Relaxed structures: Im-3m Fe(110) on Pna21 ZnSiN2(010)

9 cells of Fe(110) on 2 of ZnSiN2(010), with [1-1-1] along [101]; the film is strained by +4.3% and −3.0% in the plane and −0.7% along its normal. The learned potential PET-MAD placed the film on the substrate, for up to three pairs of terminations. DFT then relaxed up to 6 Å on each side of the interface, with the rest of the substrate held and the rest of the film rigid, and the same atoms of each slab alone.

The interface (Fe54N48Si24Zn24), relaxed in r2SCAN+rVV10:
150
Lattice="5.0186 5.2289 0 -5.0186 5.2289 0 0 0 43.2" pbc="T T F"
N 0.751 2.886 6.924
N 0.751 8.115 6.924
Zn -0.104 4.562 7.236
Zn -0.104 9.791 7.236
N -2.015 4.673 7.308
N 3.003 4.673 7.308
Si -2.733 3.154 7.408
Si 2.286 3.154 7.408
N -2.016 7.276 8.495
N 3.003 7.276 8.495
Zn -0.007 2.131 8.602
Zn -0.007 7.36 8.602
Si -2.521 5.614 8.666
Si 2.498 5.614 8.666
N -4.255 5.513 8.84
N 0.764 5.513 8.84
N -1.745 4.958 10.088
N 3.273 4.958 10.088
Zn -2.512 3.071 10.276
Zn 2.506 3.071 10.276
Si -0.004 4.846 10.25
Si -0.004 10.075 10.25
N 0.473 3.169 10.397
N 0.473 8.397 10.397
N 0.478 0.561 11.64
N 0.478 5.79 11.64
Si 0 2.233 11.797
Zn -2.51 5.668 11.815
Zn 2.509 5.668 11.815
Si 0 7.462 11.797
N -1.739 2.323 11.963
N -1.739 7.552 11.963
N 0.771 2.906 13.198
N 0.771 8.134 13.198
Si -2.513 2.994 13.361
Si 2.506 2.994 13.361
Zn 0 4.792 13.357
Zn 0 10.021 13.357
N -2.033 4.665 13.529
N 2.985 4.665 13.529
N -2.033 7.28 14.754
N 2.985 7.28 14.754
Zn 0 2.178 14.925
Si -2.513 5.609 14.921
Si 2.506 5.609 14.921
Zn 0 7.407 14.925
N -4.248 5.52 15.085
N 0.771 5.52 15.085
N -1.739 4.938 16.32
N 3.28 4.938 16.32
Zn -2.509 3.051 16.48
Zn 2.51 3.051 16.48
Si -0.003 4.849 16.484
Si -0.003 10.078 16.484
N 0.476 3.178 16.651
N 0.476 8.407 16.651
N 0.476 0.563 17.876
N 0.476 5.792 17.876
Si -0.003 2.235 18.044
Zn -2.509 5.665 18.048
Zn 2.51 5.665 18.048
Si -0.003 7.463 18.044
N -1.739 2.323 18.208
N -1.739 7.552 18.208
N 0.775 2.905 19.443
N 0.772 8.135 19.443
Si -2.511 2.997 19.608
Si 2.511 2.997 19.614
Zn -0.001 4.788 19.586
Zn 0.003 10.02 19.597
N -2.033 4.671 19.759
N 2.994 4.669 19.761
N -2.035 7.293 21.024
N 2.989 7.286 21.006
Si -2.517 5.618 21.145
Si 2.507 5.612 21.146
Zn 0.006 2.174 21.168
Zn 0 7.406 21.166
N -4.25 5.52 21.323
N 0.772 5.521 21.294
N -1.726 4.929 22.524
N 3.283 4.928 22.539
Si 0.008 4.842 22.692
Si -0.003 10.082 22.733
Zn -2.508 3.045 22.766
Zn 2.534 3.049 22.836
N 0.498 3.183 22.883
N 0.483 8.415 22.886
N 0.494 5.81 24.036
N 0.49 0.576 24.105
Zn 2.52 5.624 24.235
Zn -2.499 5.676 24.172
Si -0.016 2.261 24.278
Si 0.045 7.471 24.284
N -1.744 2.343 24.49
N -1.687 7.635 24.66
Fe 0.52 5.277 26.037
Fe -1.246 3.631 26.116
Fe 4.36 5.864 26.14
Fe 2.751 4.053 26.2
Fe -3.529 4.739 26.239
Fe 2.087 7.177 26.197
Fe -1.758 6.467 26.327
Fe 0.983 2.511 26.392
Fe -0.1 8.23 26.409
Fe -0.938 2.132 28.207
Fe 0.728 3.911 28.242
Fe -1.485 5.017 28.218
Fe 2.425 5.613 28.172
Fe 0.207 6.732 28.248
Fe -3.167 3.305 28.255
Fe -3.717 6.192 28.25
Fe -2.048 7.95 28.289
Fe -0.388 9.714 28.252
Fe -0.638 0.695 30.239
Fe 1.034 2.431 30.241
Fe -1.206 3.586 30.231
Fe 2.701 4.191 30.239
Fe -3.437 4.746 30.248
Fe 0.473 5.326 30.249
Fe -1.755 6.474 30.245
Fe 2.15 7.06 30.226
Fe -0.088 8.232 30.242
Fe -0.915 2.136 32.235
Fe -3.146 3.298 32.235
Fe 0.757 3.879 32.235
Fe -1.473 5.041 32.235
Fe 2.43 5.622 32.235
Fe -3.704 6.203 32.235
Fe 0.2 6.784 32.235
Fe -2.031 7.946 32.235
Fe -0.358 9.688 32.235
Fe -0.637 0.683 34.239
Fe 1.036 2.426 34.239
Fe -1.194 3.588 34.239
Fe 2.709 4.169 34.239
Fe -3.425 4.75 34.239
Fe 0.479 5.331 34.239
Fe -1.752 6.493 34.239
Fe 2.151 7.074 34.239
Fe -0.079 8.236 34.239
Fe -0.915 2.136 36.243
Fe -3.146 3.298 36.243
Fe 0.757 3.879 36.243
Fe -1.473 5.041 36.243
Fe 2.43 5.622 36.243
Fe -3.704 6.203 36.243
Fe 0.2 6.784 36.243
Fe -2.031 7.946 36.243
Fe -0.358 9.688 36.243

The strained slab of Im-3m Fe(110) alone (Fe54), relaxed in r2SCAN+rVV10:
54
Lattice="5.0186 5.2289 0 -5.0186 5.2289 0 0 0 23.04" pbc="T T F"
Fe -0.548 0.751 6.528
Fe 1.125 2.494 6.528
Fe -1.106 3.656 6.528
Fe 2.798 4.237 6.528
Fe -3.336 4.818 6.528
Fe 0.567 5.399 6.528
Fe -1.663 6.561 6.528
Fe 2.24 7.142 6.528
Fe 0.01 8.304 6.528
Fe -0.827 2.204 8.511
Fe -3.057 3.366 8.511
Fe 0.846 3.947 8.511
Fe -1.385 5.109 8.511
Fe 2.519 5.69 8.511
Fe -3.615 6.271 8.511
Fe 0.288 6.852 8.511
Fe -1.942 8.014 8.511
Fe -0.269 9.757 8.511
Fe -0.548 0.751 10.523
Fe 1.125 2.494 10.523
Fe -1.106 3.656 10.523
Fe 2.798 4.237 10.523
Fe -3.336 4.818 10.523
Fe 0.567 5.399 10.523
Fe -1.663 6.561 10.523
Fe 2.24 7.142 10.523
Fe 0.01 8.304 10.523
Fe -0.827 2.204 12.522
Fe -3.057 3.366 12.522
Fe 0.846 3.947 12.522
Fe -1.385 5.109 12.522
Fe 2.519 5.69 12.522
Fe -3.615 6.271 12.522
Fe 0.288 6.852 12.522
Fe -1.942 8.014 12.522
Fe -0.269 9.757 12.522
Fe -0.548 0.751 14.526
Fe 1.125 2.494 14.526
Fe -1.106 3.656 14.526
Fe 2.798 4.237 14.526
Fe -3.336 4.818 14.526
Fe 0.567 5.399 14.526
Fe -1.663 6.561 14.526
Fe 2.24 7.142 14.526
Fe 0.01 8.304 14.526
Fe -0.827 2.204 16.531
Fe -3.057 3.366 16.531
Fe 0.846 3.947 16.531
Fe -1.385 5.109 16.531
Fe 2.519 5.69 16.531
Fe -3.615 6.271 16.531
Fe 0.288 6.852 16.531
Fe -1.942 8.014 16.531
Fe -0.269 9.757 16.531

The interface (Fe54N48Si24Zn24), relaxed in r2SCAN+rVV10:
150
Lattice="5.0186 5.2289 0 -5.0186 5.2289 0 0 0 43.2" pbc="T T F"
N -1.998 2.119 6.919
N -1.998 7.348 6.919
Zn -0.121 2.077 7.212
Zn -0.121 7.306 7.212
N -4.219 5.558 7.318
N 0.799 5.558 7.318
Si -2.594 5.904 7.425
Si 2.425 5.904 7.425
N -1.724 4.924 8.509
N 3.295 4.924 8.509
Zn -2.519 3.094 8.601
Zn 2.499 3.094 8.601
Si 0.018 4.845 8.673
Si 0.018 10.074 8.673
N 0.479 3.181 8.848
N 0.479 8.41 8.848
N 0.472 0.561 10.089
N 0.472 5.79 10.089
Si -0.008 2.239 10.246
Si -0.008 7.468 10.246
Zn -2.51 5.676 10.29
Zn 2.509 5.676 10.29
N -1.747 2.33 10.393
N -1.747 7.559 10.393
N 0.766 2.91 11.644
N 0.766 8.138 11.644
Si -2.514 2.994 11.798
Si 2.505 2.994 11.798
Zn 0 4.793 11.806
Zn 0 10.021 11.806
N -2.033 4.665 11.969
N 2.985 4.665 11.969
N -2.033 7.28 13.195
N 2.985 7.28 13.195
Zn 0 2.178 13.366
Si -2.513 5.609 13.362
Si 2.506 5.609 13.362
Zn 0 7.407 13.366
N -4.248 5.52 13.526
N 0.771 5.52 13.526
N -1.739 4.938 14.76
N 3.28 4.938 14.76
Zn -2.509 3.051 14.92
Zn 2.51 3.051 14.92
Si -0.003 4.849 14.924
Si -0.003 10.078 14.924
N 0.476 3.178 15.091
N 0.476 8.407 15.091
N 0.476 0.563 16.317
N 0.476 5.792 16.317
Si -0.003 2.235 16.484
Zn -2.509 5.665 16.488
Zn 2.51 5.665 16.488
Si -0.003 7.463 16.484
N -1.739 2.323 16.648
N -1.739 7.552 16.648
N 0.771 2.906 17.882
N 0.771 8.134 17.882
Si -2.513 2.994 18.046
Si 2.506 2.994 18.046
Zn 0 4.792 18.042
Zn 0 10.021 18.042
N -2.033 4.665 18.214
N 2.985 4.665 18.214
N -2.03 7.281 19.442
N 2.987 7.282 19.441
Zn 0.002 2.182 19.615
Si -2.513 5.61 19.611
Si 2.505 5.61 19.6
Zn 0 7.413 19.609
N -4.25 5.527 19.761
N 0.765 5.521 19.754
N -1.747 4.932 21.018
N 3.284 4.935 20.992
Si -0.01 4.842 21.145
Zn 2.507 3.046 21.167
Zn -2.513 3.053 21.16
Si 0 10.092 21.163
N 0.477 3.18 21.345
N 0.473 8.42 21.338
N 0.506 0.591 22.543
N 0.496 5.814 22.499
Zn 2.522 5.695 22.698
Si -0.023 7.462 22.715
Si 0.011 2.258 22.768
Zn -2.499 5.625 22.823
N -1.732 2.332 22.892
N -1.752 7.488 22.881
N 0.747 8.099 24.127
N 0.786 2.964 24.157
Si 2.53 3.047 24.248
Zn 0.113 4.953 24.219
Zn 0.014 10.119 24.243
Si -2.539 2.975 24.279
N 3.034 4.677 24.314
N -2.055 4.623 24.638
Fe 2.626 5.333 26.111
Fe 0.922 7.037 26.066
Fe -3.475 4.747 26.237
Fe -1.282 5.753 26.176
Fe -0.782 8.704 26.202
Fe -0.155 1.24 26.276
Fe 2.075 2.222 26.404
Fe -1.836 2.934 26.442
Fe 0.423 3.968 26.355
Fe 4.575 4.936 28.218
Fe 0.683 5.542 28.202
Fe -0.995 7.25 28.229
Fe 1.215 8.427 28.23
Fe 0.102 2.603 28.315
Fe 2.351 3.794 28.255
Fe -1.544 4.389 28.306
Fe -3.24 6.091 28.307
Fe 2.881 6.657 28.271
Fe 0.948 6.968 30.246
Fe -0.722 8.719 30.244
Fe -0.169 1.143 30.271
Fe 2.065 2.327 30.268
Fe -1.841 2.895 30.268
Fe 0.397 4.086 30.266
Fe -3.508 4.633 30.269
Fe 2.625 5.229 30.258
Fe -1.279 5.829 30.268
Fe 0.118 2.613 32.257
Fe 2.348 3.775 32.257
Fe -1.555 4.356 32.257
Fe 4.579 4.937 32.257
Fe 0.675 5.518 32.257
Fe -3.228 6.099 32.257
Fe 2.906 6.68 32.257
Fe -0.997 7.261 32.257
Fe 1.233 8.423 32.257
Fe -0.161 1.161 34.261
Fe 2.07 2.323 34.261
Fe -1.834 2.904 34.261
Fe 0.397 4.066 34.261
Fe -3.507 4.647 34.261
Fe 2.627 5.228 34.261
Fe -1.276 5.809 34.261
Fe 0.954 6.971 34.261
Fe -0.719 8.713 34.261
Fe 0.118 2.613 36.266
Fe 2.348 3.775 36.266
Fe -1.555 4.356 36.266
Fe 4.579 4.937 36.266
Fe 0.675 5.518 36.266
Fe -3.228 6.099 36.266
Fe 2.906 6.68 36.266
Fe -0.997 7.261 36.266
Fe 1.233 8.423 36.266
